Relaxed structures: PtSn4 with Co on 2 of 4 Pt sites

The cell and atoms relaxed within their starting symmetry. The learned potential PET-MAD chose the sites of any additives.

The crystal (CoPtSn8), relaxed in r2SCAN:
{"group": "C222", "cell": {"a": 6.341, "b": 11.483, "c": 6.308}, "sites": [["Co", "2b", 0, 0.5, 0], ["Pt", "2d", 0, 0, 0.5], ["Sn", "8l", 0.1669, 0.3734, 0.3192], ["Sn", "8l", 0.1844, 0.1237, 0.8343]]}
